Relaxed surfaces of Co2Si (Pnma)

Miller indices refer to the conventional cell with roughly a = 4.9 Å, b = 3.7 Å, c = 7.1 Å. A slab's termination, or an adsorbate's site, needn't be the most stable one. Unless it was free, the lattice is the bulk crystal's, which may come from another functional.

A (211) slab (48 Co and 24 Si atoms, net moment 45.8 μB), relaxed in r2SCAN:
72
Lattice="7.8898 0 0 -3.48 8.1458 0 0 0 25.0951" pbc="T T F"
Co 3.255 7.12 7.344
Si 5.213 3.328 7.361
Co 6.981 1.687 7.548
Co 5.083 5.695 7.524
Si 0.864 0.101 7.614
Si 1.079 2.989 7.635
Co 2.744 1.422 7.737
Co -0.715 4.354 7.728
Co -0.762 6.892 7.659
Co 1.37 5.591 7.888
Si 1.184 8.061 8.017
Co 3.189 3.881 8.238
Co 4.814 1.909 9.032
Si 3.343 5.903 9.28
Co 6.599 0.17 9.417
Co 0.841 1.426 9.539
Co 5.25 4.385 9.566
Si -0.667 5.685 9.568
Co -2.555 7.001 9.614
Si -1.008 2.718 9.676
Co 0.963 4.036 9.705
Co 3.051 0.122 9.774
Si 2.855 2.424 10.037
Co 1.393 6.497 10.298
Co 3.057 4.48 10.966
Si 5.016 0.465 11.108
Co 4.876 2.784 11.404
Si 1.066 0.19 11.476
Co -0.906 4.089 11.497
Co 3.498 7.004 11.488
Co 7.054 1.435 11.608
Co -0.816 6.676 11.63
Co 1.282 2.719 11.743
Si 5.095 5.336 11.693
Si 1.139 5.04 12.048
Co 3.118 0.989 12.224
Co 1.292 7.157 12.871
Si 3.27 3.106 13.047
Si -0.685 2.81 13.402
Co 3.128 5.427 13.352
Co 5.226 1.47 13.465
Co -2.645 6.711 13.487
Co 0.912 1.142 13.607
Co 5.315 4.057 13.598
Si 3.344 7.956 13.619
Co -0.467 5.362 13.692
Si -0.606 7.681 13.987
Co 1.353 3.666 14.13
Co 3.016 1.648 14.798
Si 1.554 5.722 15.058
Co 1.359 8.023 15.321
Co 3.447 4.109 15.39
Si 5.417 5.428 15.419
Co 6.965 1.145 15.481
Si 5.077 2.461 15.527
Co -0.84 3.761 15.529
Co 3.569 6.719 15.557
Co -2.189 7.976 15.678
Si 1.067 2.243 15.815
Co -0.404 6.237 16.064
Co 1.22 4.264 16.857
Si 3.226 0.085 17.078
Co 3.04 2.555 17.207
Co 5.172 1.254 17.436
Co 5.125 3.792 17.367
Co 1.665 6.724 17.358
Si 3.331 5.157 17.46
Co -2.571 6.459 17.547
Si 3.546 8.044 17.481
Co -0.673 2.451 17.571
Si -0.803 4.817 17.734
Co 1.155 1.026 17.751

A (101) slab (24 Co and 12 Si atoms, net moment 22.8 μB), relaxed in r2SCAN:
36
Lattice="3.7052 0 0 0 8.4895 0 0 0 25.1926" pbc="T T F"
Si 0.926 7 7.082
Co 2.779 0.08 7.313
Co 2.779 2.836 7.642
Co 0.926 4.599 7.651
Si 0.926 1.466 7.838
Co 2.779 6.272 8.159
Co 0.926 8.005 9.113
Co 2.779 1.206 9.525
Co 0.926 3.013 9.548
Si 2.779 4.301 9.467
Co 0.926 5.634 9.866
Si 2.779 7.341 10.232
Si 0.926 1.186 10.978
Co 2.779 2.873 11.347
Co 0.926 7.334 11.635
Co 2.779 5.512 11.653
Si 0.926 4.2 11.828
Co 2.779 0.556 12.14
Co 0.926 2.218 13.052
Si 2.779 7.064 13.365
Co 0.926 5.751 13.54
Co 2.779 3.93 13.558
Co 0.926 8.39 13.846
Si 2.779 1.588 14.215
Si 0.926 3.923 14.961
Co 2.779 5.63 15.326
Co 2.779 8.251 15.644
Co 0.926 1.568 15.668
Si 0.926 6.962 15.725
Co 2.779 3.259 16.079
Co 0.926 4.992 17.034
Si 2.779 1.308 17.354
Co 2.779 6.665 17.541
Co 0.926 8.428 17.55
Co 0.926 2.695 17.879
Si 2.779 4.263 18.11

A (212) slab (48 Co and 24 Si atoms, net moment 48.5 μB), relaxed in r2SCAN:
72
Lattice="8.4895 0 0 2.7741 8.4124 0 0 0 25.0344" pbc="T T F"
Si 9.861 7.097 7.239
Co 8.394 0.68 7.557
Co 5.697 0.528 7.749
Co 1.734 4.773 7.716
Si 1.506 2.437 7.957
Co 3.373 6.734 8.139
Si 3.991 4.588 8.2
Co 2.2 0.245 8.262
Co 3.889 2.216 8.516
Co 8.162 6.307 8.507
Si 6.989 2.09 8.82
Co 5.707 6.247 8.768
Co 8.427 3.949 9.147
Si 6.982 8.153 9.298
Co 10.035 8.095 9.427
Co 5.685 3.805 9.472
Si 10.113 5.797 9.775
Co 0.524 1.548 9.852
Co 2.234 3.576 9.909
Si 3.844 7.771 10.059
Co 5.47 1.312 10.32
Co 3.936 5.486 10.356
Co 2.876 1.198 10.546
Si 7.077 5.319 10.506
Co 8.37 7.229 10.968
Si 4.204 3.017 11.072
Co 7.315 2.94 11.163
Co 5.758 7.09 11.205
Si 7.33 0.647 11.547
Co 9.044 4.81 11.573
Si 1.151 2.634 11.746
Co 10.714 6.872 11.697
Co 5.515 4.58 12.029
Co 1.18 0.34 12.119
Si 4.27 0.23 12.276
Co 2.873 4.435 12.285
Co 5.616 2.093 12.749
Si 4.219 6.298 12.759
Co 7.31 6.187 12.915
Co 2.975 1.948 13.006
Si 7.338 3.893 13.288
Co 9.039 8.068 13.337
Co 7.935 1.717 13.462
Si 9.649 5.881 13.487
Co 5.506 7.85 13.83
Co 9.664 3.587 13.871
Si 4.285 3.511 13.963
Co 2.893 7.711 14.066
Si 1.412 1.208 14.528
Co 5.614 5.329 14.489
Co 4.554 1.042 14.679
Co 3.019 5.216 14.715
Si 7.42 7.169 14.975
Co 6.255 2.951 15.125
Co 7.965 4.98 15.183
Si 6.866 0.73 15.26
Co 2.805 2.723 15.563
Co 9.718 6.846 15.607
Si 4.281 6.787 15.736
Co 8.552 2.579 15.887
Si 1.5 4.438 16.215
Co 2.782 0.28 16.266
Co 0.328 0.221 16.527
Co 4.6 4.311 16.519
Si 4.499 1.94 16.835
Co 6.289 6.283 16.772
Co 7.891 8.206 16.896
Si 6.983 4.091 17.077
Co 6.755 1.755 17.319
Co 2.792 6 17.285
Co 8.585 5.847 17.477
Si 9.892 7.843 17.795

A (112) slab (40 Co and 20 Si atoms, net moment 37.7 μB), relaxed in r2SCAN:
60
Lattice="6.1056 0 0 -1.6087 9.122 0 0 0 24.5497" pbc="T T F"
Si 4.643 2.349 7.197
Co 0.149 3.988 7.215
Si -0.871 8.979 7.188
Co 2.627 1.206 7.326
Co 2.16 5.759 7.476
Co 4.365 6.893 7.653
Co 0.942 7.824 7.883
Co 4.617 0.044 8.062
Si 2.064 3.289 8.276
Co 4.062 4.473 8.286
Co 0.391 1.722 8.393
Si 0.052 5.82 8.552
Si 2.827 7.168 9.286
Co 4.059 2.085 9.362
Si 2.45 0.47 9.466
Co -1.183 8.478 9.512
Co -0.121 3.798 9.696
Co 2.147 5.04 9.873
Co 4.598 5.999 10.157
Co 0.746 7.228 10.377
Co 1.824 2.548 10.5
Si -0.203 1.433 10.588
Co 2.685 8.96 10.685
Si 3.954 3.913 10.789
Si 0.536 5.2 11.51
Co 1.821 0.194 11.613
Si 4.707 7.717 11.716
Co 2.674 6.579 11.757
Co 3.75 1.905 11.923
Co -0.098 3.119 12.179
Co 2.346 4.101 12.371
Co 4.604 5.316 12.627
Co 5.68 0.641 12.793
Si 2.038 8.625 12.834
Co 0.427 7.026 12.937
Si 1.713 2.021 13.04
Si 4.4 3.308 13.761
Co 4.061 7.383 13.865
Co 0.424 4.673 14.05
Si 2.452 5.788 13.962
Co -0.107 9.115 14.172
Co 3.756 1.222 14.392
Co 0.101 2.181 14.676
Co 2.369 3.422 14.854
Co 1.823 7.865 15.038
Si -0.202 6.751 15.084
Co 4.295 5.136 15.187
Si 5.528 0.053 15.264
Si 2.197 1.4 15.998
Co 1.857 5.499 16.157
Co 4.292 2.747 16.263
Si 0.184 3.931 16.274
Co 3.738 7.177 16.488
Co -0.302 8.519 16.667
Co 3.989 0.328 16.897
Co 0.088 1.462 17.074
Co -0.378 6.014 17.224
Co 2.1 3.232 17.335
Si 3.711 4.872 17.353
Si 1.511 7.363 17.361

A (010) slab (24 Co and 12 Si atoms, net moment 25.8 μB), relaxed in r2SCAN:
36
Lattice="4.8529 0 0 0 6.9656 0 0 0 23.2829" pbc="T T F"
Si 3.936 0.427 6.914
Co 1.519 0.7 6.915
Co 3.945 2.783 6.915
Si 1.51 3.056 6.914
Co 2.36 5.237 7.043
Co 4.787 5.212 7.043
Si 3.374 4.099 8.809
Si 0.947 6.35 8.809
Co 0.091 1.563 8.857
Co 2.517 1.919 8.857
Co 0.827 3.968 8.88
Co 3.254 6.48 8.88
Co 1.58 0.44 10.71
Si 3.867 0.728 10.723
Si 1.441 2.755 10.723
Co 4.006 3.043 10.71
Co 2.274 5.019 10.71
Co 4.7 5.43 10.71
Co 0.153 1.536 12.572
Co 2.579 1.947 12.572
Co 0.847 3.923 12.573
Si 3.412 4.211 12.56
Si 0.986 6.237 12.56
Co 3.273 6.526 12.573
Co 1.599 0.485 14.403
Co 4.026 2.997 14.403
Co 2.336 5.046 14.426
Co 4.762 5.402 14.426
Si 3.906 0.616 14.474
Si 1.479 2.867 14.474
Co 2.493 1.729 16.24
Co 0.066 1.754 16.24
Si 3.343 3.91 16.369
Co 0.907 4.183 16.368
Co 3.334 6.265 16.368
Si 0.917 6.539 16.369

A (111) slab (32 Co and 16 Si atoms, net moment 32.4 μB), relaxed in r2SCAN:
48
Lattice="6.1056 0 0 2.2485 7.5626 0 0 0 24.9044" pbc="T T F"
Co 2.569 6.505 7.117
Si 5.775 1.195 7.434
Si 6.77 5.121 7.355
Co 6.372 7.283 8.005
Co 4.586 5.634 8.153
Co 6.121 3.21 8.405
Co 2.524 4.292 8.397
Co 3.774 2.14 8.466
Co 1.785 0.409 8.552
Si 2.432 6.423 9.372
Si 1.775 2.499 9.638
Co 5.643 1.089 9.768
Si 4.474 3.917 9.842
Co 6.526 5.33 9.751
Si 3.603 0.069 10.154
Co 4.27 6.095 10.657
Co 2.382 4.396 10.93
Co 3.766 2.156 11.116
Co 6.24 3.138 11.067
Co 1.491 0.878 11.235
Co 7.913 6.747 11.496
Si 6.326 5.237 12.072
Si 5.578 1.354 12.319
Co 4.305 4.179 12.438
Co 5.658 7.505 12.467
Si 2.137 2.768 12.585
Si 3.637 6.448 12.832
Co 2.05 4.938 13.409
Co 6.223 3.244 13.669
Co 1.474 0.984 13.838
Co 3.948 1.966 13.788
Co 7.581 7.289 13.974
Co 5.692 5.59 14.248
Si 4.111 4.054 14.75
Si 3.241 0.206 15.062
Co 2.071 3.033 15.136
Co 3.437 6.354 15.153
Si 5.939 1.623 15.267
Si 7.531 5.262 15.532
Co 3.941 1.982 16.439
Co 5.93 3.713 16.352
Co 1.594 0.912 16.5
Co 7.439 7.392 16.508
Co 5.377 6.051 16.751
Co 3.591 4.401 16.899
Si 1.939 2.927 17.47
Si 3.193 6.564 17.55
Co 7.394 5.18 17.788

A (012) slab (40 Co and 20 Si atoms, net moment 38.5 μB), relaxed in r2SCAN:
60
Lattice="4.8529 0 0 0 10.1702 0 0 0 26.4945" pbc="T T F"
Si 1.028 1.715 7.097
Co 3.433 1.794 7.215
Co 2.38 9.779 7.52
Co 4.793 9.843 7.654
Co 1.348 7.513 7.904
Si 3.812 7.773 7.966
Si 1.442 5.242 8.322
Co 3.912 5.515 8.341
Co 0.147 3.191 8.659
Co 2.562 3.333 8.88
Co 1.597 1.023 9.209
Si 3.93 1.178 9.334
Si 0.873 9.055 9.599
Co 3.223 9.189 9.717
Co 2.293 6.807 9.978
Co 4.697 7.093 10.174
Co 0.802 4.734 10.429
Si 3.373 4.88 10.529
Si 1.468 2.617 10.845
Co 4.007 2.766 11.012
Co 0.144 0.395 11.234
Co 2.585 0.665 11.496
Co 1.587 8.465 11.668
Si 3.88 8.624 11.848
Si 0.973 6.322 12.094
Co 3.274 6.481 12.274
Co 2.271 4.133 12.475
Co 4.69 4.39 12.761
Co 0.846 2.028 12.942
Si 3.406 2.202 13.13
Si 1.447 10.04 13.364
Co 4.007 0.044 13.552
Co 0.163 7.851 13.734
Co 2.582 8.108 14.019
Co 1.579 5.761 14.22
Si 3.879 5.92 14.4
Si 0.972 3.617 14.646
Co 3.266 3.776 14.827
Co 2.268 1.406 14.998
Co 4.709 1.677 15.261
Co 0.846 9.475 15.483
Si 3.385 9.624 15.65
Si 1.479 7.362 15.965
Co 4.051 7.508 16.066
Co 0.156 5.148 16.32
Co 2.56 5.434 16.517
Co 1.63 3.052 16.777
Si 3.98 3.186 16.895
Si 0.923 0.893 17.16
Co 3.256 1.049 17.286
Co 2.291 8.909 17.615
Co 4.706 9.05 17.835
Co 0.941 6.727 18.153
Si 3.411 6.999 18.173
Si 1.041 4.468 18.528
Co 3.505 4.728 18.59
Co 0.06 2.398 18.841
Co 2.473 2.462 18.975
Co 1.419 0.277 19.28
Si 3.825 0.356 19.398

A (113) slab (48 Co and 24 Si atoms, net moment 45.9 μB), relaxed in r2SCAN:
72
Lattice="6.1056 0 0 0.6397 11.2505 0 0 0 24.515" pbc="T T F"
Co 0.682 11.072 7.116
Co 5.045 6.751 7.255
Si 6.55 8.467 7.419
Si 2.965 2.935 7.463
Co 2.186 0.8 7.557
Co 2.44 9.576 7.695
Co 4.759 1.674 7.914
Co 4.79 4.348 7.851
Si 0.773 5.402 7.931
Co 2.419 7.053 8.038
Si 4.624 10.772 8.101
Co 0.719 2.953 8.336
Co 4.435 8.583 8.71
Co 2.585 4.552 8.977
Si 0.599 0.78 9.179
Si 4.197 6.165 9.28
Co 6.652 9.838 9.303
Co 6.334 7.232 9.453
Co 2.663 2.034 9.654
Co 3.033 10.679 9.748
Si 4.703 3.098 9.783
Si 2.386 8.49 9.92
Co 6.286 4.724 10.022
Co 4.599 0.616 10.226
Co 2.133 6.332 10.654
Co 0.423 2.257 10.872
Si 5.025 9.647 10.882
Si 2.012 3.846 11.086
Co 4.39 7.495 11.131
Co 4.053 4.912 11.235
Co 1.077 10.956 11.437
Co 0.744 8.402 11.535
Si 2.462 0.822 11.619
Si 6.209 6.23 11.784
Co 4.069 2.418 11.851
Co 3.001 9.525 12.021
Co 5.993 4.038 12.494
Si 2.785 7.333 12.731
Co 4.925 11.145 12.664
Si 5.892 1.49 12.896
Co 2.144 5.161 12.98
Co 1.812 2.607 13.078
Co 4.941 8.651 13.28
Co 4.604 6.068 13.384
Si 0.877 9.717 13.429
Co 1.825 0.055 13.643
Si 3.969 3.916 13.633
Co 0.755 7.232 13.861
Co 3.755 1.697 14.289
Co 2.708 8.839 14.493
Si 0.502 5.073 14.595
Si 4.291 10.465 14.732
Co 5.961 2.884 14.767
Co 5.692 0.278 14.861
Co 2.66 6.331 15.062
Co 2.342 3.725 15.212
Si 4.797 7.398 15.235
Si 1.65 1.533 15.336
Co 6.409 9.012 15.538
Co 4.559 4.98 15.805
Co 2.17 10.61 16.179
Si 4.37 2.792 16.414
Co 0.469 6.51 16.477
Co 3.595 0.639 16.601
Si 2.115 8.161 16.584
Co 4.204 9.215 16.664
Co 0.448 3.987 16.82
Co 6.168 1.513 16.958
Si 2.443 5.096 17.096
Si 6.029 10.628 17.052
Co 3.949 6.812 17.26
Co 2.206 2.491 17.399

A (102) slab (32 Co and 16 Si atoms, net moment 30 μB), relaxed in r2SCAN:
48
Lattice="3.7052 0 0 0 11.9467 0 0 0 25.2104" pbc="T T F"
Co 0.926 11.034 7.122
Co 2.779 5.427 7.496
Co 2.779 0.32 7.581
Co 2.779 2.906 8.067
Si 2.779 10.028 8.105
Si 0.926 4.328 8.18
Si 0.926 1.379 8.386
Si 2.779 7.501 8.606
Co 0.926 8.833 8.654
Co 0.926 6.389 9.119
Co 0.926 11.191 9.54
Co 2.779 1.171 9.822
Co 2.779 4.695 9.808
Co 0.926 2.971 10.011
Co 2.779 9.48 10.314
Co 2.779 6.879 10.891
Si 0.926 8.301 10.956
Si 0.926 5.184 11.13
Si 2.779 2.84 11.329
Si 2.779 11.484 11.401
Co 0.926 0.972 11.485
Co 0.926 10.342 11.99
Co 2.779 4.997 12.472
Co 0.926 3.21 12.594
Co 2.779 8.618 12.616
Co 0.926 6.831 12.739
Co 2.779 1.485 13.221
Co 2.779 10.856 13.725
Si 0.926 0.344 13.81
Si 0.926 8.988 13.881
Si 2.779 6.644 14.081
Si 2.779 3.527 14.254
Co 0.926 4.948 14.319
Co 0.926 2.348 14.897
Co 2.779 8.857 15.199
Co 0.926 7.132 15.402
Co 0.926 10.657 15.388
Co 2.779 0.637 15.67
Co 2.779 5.439 16.091
Co 2.779 2.995 16.556
Si 0.926 4.327 16.604
Si 2.779 10.449 16.825
Si 2.779 7.499 17.031
Si 0.926 1.8 17.106
Co 0.926 8.921 17.143
Co 0.926 11.508 17.63
Co 0.926 6.401 17.715
Co 2.779 0.793 18.089

A (103) slab (40 Co and 20 Si atoms, net moment 38 μB), relaxed in r2SCAN:
60
Lattice="3.7052 0 0 0 16.1393 0 0 0 24.0284" pbc="T T F"
Si 2.779 1.799 7.145
Co 2.779 12.774 7.121
Co 0.926 0.329 7.54
Co 2.779 7.588 7.494
Co 2.779 4.225 7.692
Co 0.926 6.01 7.749
Si 0.926 11.737 7.914
Si 2.779 15.074 7.905
Co 2.779 10.225 7.969
Co 0.926 2.607 8.251
Si 0.926 8.615 8.5
Co 0.926 13.98 8.497
Si 2.779 6.055 9.207
Co 2.779 0.963 9.261
Co 2.779 12.291 9.447
Co 0.926 4.535 9.694
Co 0.926 10.525 9.836
Si 2.779 3.18 9.919
Co 2.779 8.655 9.872
Si 0.926 16.037 9.99
Co 2.779 14.642 10.212
Co 0.926 6.908 10.297
Co 0.926 2.094 10.709
Si 0.926 13.021 10.66
Si 2.779 10.56 11.173
Co 2.779 5.284 11.315
Co 2.779 0.492 11.666
Co 0.926 8.915 11.697
Si 2.779 7.526 11.904
Co 2.779 12.997 12.014
Co 0.926 14.903 12.015
Si 0.926 4.236 12.125
Co 2.779 2.847 12.332
Co 0.926 11.27 12.362
Co 0.926 6.478 12.713
Si 0.926 1.202 12.856
Co 2.779 9.667 13.319
Si 2.779 14.88 13.368
Co 2.779 4.854 13.731
Co 0.926 13.259 13.816
Si 2.779 11.864 14.038
Si 0.926 8.582 14.109
Co 2.779 1.236 14.192
Co 0.926 3.106 14.156
Co 2.779 7.227 14.334
Co 0.926 15.61 14.581
Si 0.926 5.707 14.821
Co 0.926 10.799 14.767
Si 2.779 3.147 15.528
Co 2.779 13.921 15.531
Co 2.779 9.154 15.777
Si 2.779 0.025 16.115
Co 0.926 1.536 16.059
Si 0.926 12.827 16.124
Co 2.779 5.752 16.279
Co 0.926 7.537 16.336
Co 0.926 4.173 16.535
Co 2.779 11.433 16.489
Si 0.926 9.963 16.884
Co 0.926 15.127 16.907
